Relaxed surfaces of TiTaMo (I4mm)

Miller indices refer to the conventional cell with roughly a = 3.2 Å, c = 9.7 Å. A slab's termination, or an adsorbate's site, needn't be the most stable one. Unless it was free, the lattice is the bulk crystal's, which may come from another functional.

A (001) slab (3 Mo, 3 Ta and 3 Ti atoms), relaxed in r2SCAN with the first 3 atoms held:
9
Lattice="3.226 0 0 0 3.226 0 0 0 27.5466" pbc="T T F"
Ta 1.613 1.613 12.271
Mo 0 0 13.75
Ti 1.613 1.613 15.276
Ta 0 0 7.577
Mo 1.613 1.613 8.917
Ti 0 0 10.48
Ta 0 0 17.08
Mo 1.613 1.613 18.623
Ti 0 0 20.006

A (110) slab (7 Mo, 7 Ta and 7 Ti atoms), relaxed in r2SCAN:
21
Lattice="4.5622 0 0 -2.2811 4.8211 0 0 0 28.5866" pbc="T T F"
Mo 2.281 4.754 7.513
Ti 2.281 1.464 7.569
Ta 0 3.327 7.591
Ti 0 1.489 9.717
Ta 2.281 3.271 9.727
Mo 0 4.795 9.732
Ti 2.281 1.478 12.014
Ta 0 3.295 12.017
Mo 2.281 4.773 12.009
Ti 0 1.47 14.293
Ta 2.281 3.291 14.293
Mo 0 4.768 14.293
Ti 2.281 1.478 16.572
Ta 0 3.295 16.569
Mo 2.281 4.773 16.578
Ti 0 1.489 18.87
Ta 2.281 3.271 18.86
Mo 0 4.795 18.855
Ti 2.281 1.464 21.018
Ta 0 3.327 20.996
Mo 2.281 4.754 21.073

A (103) slab (7 Mo, 7 Ta and 7 Ti atoms), relaxed in r2SCAN with the first 9 atoms held:
21
Lattice="3.226 0 0 -1.613 6.8307 0 0 0 28.7097" pbc="T T F"
Ti 1.613 6.706 12.004
Mo 0 4.487 12.062
Ta 1.613 2.3 12.152
Mo 0 2.201 14.339
Ti 1.613 4.42 14.281
Ta 1.613 0.015 14.429
Ti 1.613 2.135 16.558
Mo 1.613 6.747 16.615
Ta 0 4.56 16.706
Mo 1.613 2.18 7.583
Ti 0 4.286 7.564
Ta 0 0.053 7.675
Ti 0 2.158 9.776
Ta 1.613 4.528 9.837
Mo 0 6.779 9.776
Mo 1.613 4.496 18.919
Ti 0 6.713 18.857
Ta 0 2.243 18.964
Ti 0 4.473 20.976
Mo 1.613 2.075 21.072
Ta 0 0.071 21.157

A (105) slab (9 Mo, 9 Ta and 9 Ti atoms), relaxed in r2SCAN with the first 11 atoms held:
27
Lattice="3.226 0 0 -1.613 9.396 0 0 0 29.0654" pbc="T T F"
Ti 0 0.463 11.684
Ta 1.613 2.78 12.416
Mo 0 4.923 12.858
Ti 1.613 7.09 13.339
Ta 1.613 0.011 14.071
Mo 0 2.154 14.513
Ti 1.613 4.321 14.995
Ta 0 6.638 15.726
Mo 1.613 8.781 16.168
Ti 1.613 1.552 16.65
Ta 0 3.869 17.381
Ta 0 1.819 7.606
Mo 1.613 3.824 7.951
Ti 0 5.891 8.423
Ta 1.613 8.282 9.124
Mo 1.613 1.113 9.55
Ti 0 3.244 10.116
Ta 1.613 5.515 10.712
Mo 0 7.684 11.151
Mo 1.613 6.028 17.844
Ti 0 8.19 18.338
Ta 0 1.055 18.973
Mo 1.613 3.275 19.515
Ti 0 5.51 19.947
Ta 1.613 7.832 20.639
Mo 1.613 0.417 20.991
Ti 0 2.661 21.39
